Relaxed structures: C2/c ZnSiO3(110) on Fm-3m Rb2O(100)

2 cells of ZnSiO3(110) on 3 of Rb2O(100), with [1-10] along [001]; the film is strained by +2.7% and −3.3% in the plane and +0.7% along its normal. The learned potential PET-MAD placed the film on the substrate, for up to three pairs of terminations. DFT then relaxed up to 6 Å on each side of the interface, with the rest of the substrate held and the rest of the film rigid, and the same atoms of each slab alone.

The interface (90 O, 36 Rb, 24 Si and 24 Zn atoms), relaxed in r2SCAN+rVV10:
174
Lattice="4.7417 4.7417 0 -9.4834 4.7417 0 0 0 56" pbc="T T F"
Rb -7.096 4.761 7.453
Rb -2.354 4.761 7.453
Rb 2.387 4.761 7.453
O -2.378 2.385 8.93
O 2.364 2.385 8.93
O -2.378 7.127 8.93
Rb -4.747 2.374 10.306
Rb -0.005 2.374 10.306
Rb -4.747 7.116 10.306
Rb -7.116 4.746 10.759
Rb -2.375 4.746 10.759
Rb 2.367 4.746 10.759
O -0.006 0.003 12.296
O -4.748 4.745 12.296
O -0.006 4.745 12.296
Rb -4.742 2.371 13.944
Rb 0 2.371 13.944
Rb -7.113 4.742 13.944
Rb -2.371 4.742 13.944
Rb 2.371 4.742 13.944
Rb -4.742 7.113 13.944
O -2.371 2.371 15.62
O 2.371 2.371 15.62
O -2.371 7.113 15.62
Rb -4.742 2.371 17.297
Rb 0 2.371 17.297
Rb -7.113 4.742 17.297
Rb -2.371 4.742 17.297
Rb 2.371 4.742 17.297
Rb -4.742 7.113 17.297
O 0 0 18.973
O -4.742 4.742 18.973
O 0 4.742 18.973
Rb -4.742 2.371 20.649
Rb 0 2.371 20.649
Rb -7.113 4.742 20.649
Rb -2.371 4.742 20.649
Rb 2.371 4.742 20.649
Rb -4.742 7.113 20.649
O -2.361 2.372 22.278
O -7.103 7.115 22.3
O -2.375 7.12 22.271
Rb -4.751 2.404 23.82
Rb 0.018 2.384 23.902
Rb -4.727 7.115 23.853
Rb -2.323 4.766 24.214
Rb 2.413 4.765 24.23
Rb -7.131 4.742 24.324
O 0.059 4.734 25.525
O -4.701 4.771 25.459
O -0.013 0.065 25.685
Rb -4.31 2.383 27.011
Rb -4.888 7.064 27.127
Rb 0.171 2.542 27.263
O -7.473 6.384 29.416
O -0.431 6.361 29.508
O -2.691 2.89 29.898
O -5.029 7.657 29.935
Zn -8.609 4.903 30.015
Zn -1.55 4.89 30.09
Si -4.097 2.263 30.503
Si -6.449 7.018 30.473
O -0.219 3.689 30.83
O -7.323 3.721 30.857
Zn -1.313 2.081 30.989
Zn -3.696 6.898 31.104
O 2.361 3.436 31.408
O -4.732 3.452 31.427
O -5.899 5.84 31.53
O 1.209 5.823 31.54
O -0.032 0.849 31.695
O -2.431 5.602 31.727
Si -6.11 4.23 31.785
Si 0.985 4.208 31.773
Si -0.194 0.331 33.225
O -2.481 3.437 33.274
O -6.405 3.901 33.341
O 0.687 3.887 33.33
Si -2.579 5.071 33.255
O -4.836 8.172 33.255
O -1.652 0.892 33.691
O -4.038 5.631 33.714
Zn -5.256 2.701 34.228
Zn 1.844 2.7 34.223
O 0.848 0.934 34.324
O -1.53 5.682 34.341
Si -2.288 2.228 34.377
Si -4.667 6.977 34.383
O 1.005 6.543 34.921
O -6.117 6.56 34.926
Zn -7.073 4.721 35.096
Zn 0.04 4.721 35.096
O -1.278 2.793 35.516
O -3.648 7.535 35.516
O -5.805 3.519 36.01
O 1.307 3.519 36.01
Zn -0.014 1.585 36.428
Zn -2.385 6.327 36.428
O -3.361 4.511 36.633
O 3.752 4.511 36.633
O -7.921 5.348 37.117
O -0.808 5.348 37.117
Si -4.802 4.045 37.174
Si 2.311 4.045 37.174
Zn -1.827 3.604 37.302
Zn -4.197 8.346 37.302
O -5.453 5.341 37.914
O 1.659 5.341 37.914
O -0.612 2.466 38.231
O -4.588 2.81 38.23
O 2.524 2.81 38.23
O -2.983 7.207 38.231
Si -6.932 5.92 38.28
Si 0.181 5.92 38.28
Si -0.959 1.942 39.719
Si -3.33 6.684 39.719
O -3.305 5.052 39.769
O 3.808 5.052 39.769
O -7.278 5.393 39.767
O -0.166 5.393 39.767
O -2.437 2.522 40.085
O -4.808 7.264 40.085
Zn -6.06 4.259 40.699
Zn 1.053 4.259 40.699
Si -3.09 3.818 40.825
Si -5.461 8.559 40.825
O 0.03 2.515 40.883
O -2.341 7.257 40.883
O -4.529 3.347 41.366
O 2.583 3.347 41.366
Zn -7.88 6.271 41.568
Zn -0.767 6.271 41.568
O -2.085 4.343 41.989
O -4.456 9.085 41.989
O -6.612 5.069 42.483
O 0.5 5.069 42.483
Zn -0.822 3.135 42.901
Zn -3.193 7.876 42.901
O -1.797 1.319 43.106
O -4.168 6.061 43.106
Si -5.62 5.641 43.63
Si 1.492 5.641 43.63
O 0.731 2.182 43.694
O -1.64 6.924 43.694
Zn -0.275 0.417 43.792
Zn -2.646 5.159 43.792
O -3.884 2.243 44.291
O -6.255 6.985 44.291
O -1.508 3.935 44.646
O -3.879 8.677 44.646
O -5.452 4.443 44.749
O 1.661 4.443 44.749
Si -5.336 2.805 44.777
Si 1.777 2.805 44.777
Si -1.797 3.706 46.224
Si -4.168 8.448 46.224
O 1.68 2.303 46.311
O -0.691 7.045 46.311
O -3.122 4.588 46.523
O 3.991 4.588 46.523
O -2.111 2.122 46.574
O -4.482 6.863 46.574
Zn -6.494 5.766 46.899
Zn 0.619 5.766 46.899
O -7.657 4.216 47.088
O -0.545 4.216 47.088
Si -1.436 0.92 47.562
Si -3.807 5.662 47.562
Zn 0.73 3.028 47.903
Zn -1.641 7.769 47.903
O -5.191 4.921 48.06
O 1.922 4.921 48.06
O -0.368 1.594 48.527
O -2.739 6.335 48.527

The strained slab of C2/c ZnSiO3(110) alone (72 O, 24 Si and 24 Zn atoms), relaxed in r2SCAN+rVV10:
120
Lattice="4.7417 4.7417 0 -9.4834 4.7417 0 0 0 33.6" pbc="T T F"
O -7.56 6.264 7.273
O -0.447 6.265 7.274
O -2.73 2.953 7.736
O -5.101 7.694 7.736
Zn -8.659 4.822 7.885
Zn -1.546 4.823 7.885
Si -4.114 2.201 8.229
Si -6.485 6.943 8.229
O -0.266 3.65 8.721
O -2.637 8.392 8.721
Zn -1.434 2.105 8.912
Zn -3.805 6.847 8.912
O -5.797 5.741 9.212
O 1.315 5.74 9.212
O -4.798 3.267 9.276
O 2.314 3.267 9.276
O -0.132 0.815 9.483
O -2.503 5.556 9.483
Si -6.116 4.158 9.573
Si 0.997 4.158 9.573
Si -0.221 0.327 11.025
Si -2.592 5.069 11.025
O -2.487 3.429 11.064
O -4.858 8.171 11.064
O -6.4 3.942 11.153
O 0.713 3.942 11.153
O -1.67 0.897 11.515
O -4.041 5.638 11.515
Zn -5.269 2.712 12.016
Zn 1.844 2.712 12.016
O 0.842 0.946 12.094
O -1.529 5.688 12.094
Si -2.303 2.237 12.188
Si -4.674 6.979 12.188
O -6.124 6.567 12.736
O 0.989 6.567 12.736
Zn -7.079 4.736 12.894
Zn 0.033 4.736 12.894
O -1.284 2.808 13.315
O -3.655 7.55 13.315
O -5.812 3.535 13.808
O 1.301 3.535 13.808
Zn -0.021 1.6 14.226
Zn -2.392 6.342 14.226
O -3.367 4.527 14.432
O 3.745 4.527 14.432
O -7.927 5.363 14.915
O -0.815 5.363 14.915
Si -4.808 4.06 14.972
Si 2.304 4.06 14.972
Zn -1.833 3.619 15.101
Zn -4.204 8.361 15.101
O -5.46 5.356 15.713
O 1.653 5.356 15.713
O -0.619 2.481 16.029
O -4.595 2.825 16.029
O 2.518 2.825 16.029
O -2.989 7.223 16.029
Si -6.938 5.935 16.078
Si 0.174 5.935 16.078
Si -0.965 1.957 17.518
Si -3.336 6.699 17.518
O -3.312 5.067 17.568
O 3.801 5.067 17.568
O -7.285 5.408 17.566
O -0.172 5.408 17.566
O -2.443 2.537 17.883
O -4.814 7.279 17.883
Zn -6.066 4.274 18.498
Zn 1.046 4.274 18.498
Si -3.096 3.833 18.624
Si -5.467 8.575 18.624
O 0.023 2.531 18.682
O -2.348 7.272 18.682
O -4.536 3.362 19.165
O 2.577 3.362 19.165
Zn -7.886 6.286 19.367
Zn -0.774 6.286 19.367
O -2.091 4.358 19.788
O -4.462 9.1 19.788
O -6.619 5.084 20.281
O 0.494 5.085 20.281
Zn -0.828 3.15 20.699
Zn -3.199 7.892 20.699
O -1.804 1.335 20.905
O -4.174 6.076 20.905
Si -5.627 5.657 21.429
Si 1.486 5.657 21.429
O 0.724 2.197 21.492
O -1.647 6.939 21.492
Zn -0.282 0.433 21.591
Zn -2.652 5.174 21.591
O -3.891 2.258 22.09
O -6.261 7 22.09
O -1.514 3.95 22.445
O -3.885 8.692 22.445
O -5.458 4.458 22.548
O 1.654 4.458 22.548
Si -5.342 2.82 22.575
Si 1.77 2.82 22.575
Si -1.804 3.721 24.022
Si -4.175 8.463 24.022
O 1.674 2.318 24.11
O -0.697 7.06 24.11
O -3.128 4.603 24.321
O 3.984 4.603 24.321
O -2.117 2.137 24.373
O -4.488 6.879 24.373
Zn -6.501 5.781 24.697
Zn 0.612 5.781 24.697
O -7.664 4.231 24.887
O -0.551 4.231 24.887
Si -1.443 0.935 25.36
Si -3.814 5.677 25.36
Zn 0.724 3.043 25.702
Zn -1.647 7.785 25.702
O -5.197 4.936 25.858
O 1.915 4.936 25.858
O -0.375 1.609 26.326
O -2.746 6.35 26.326
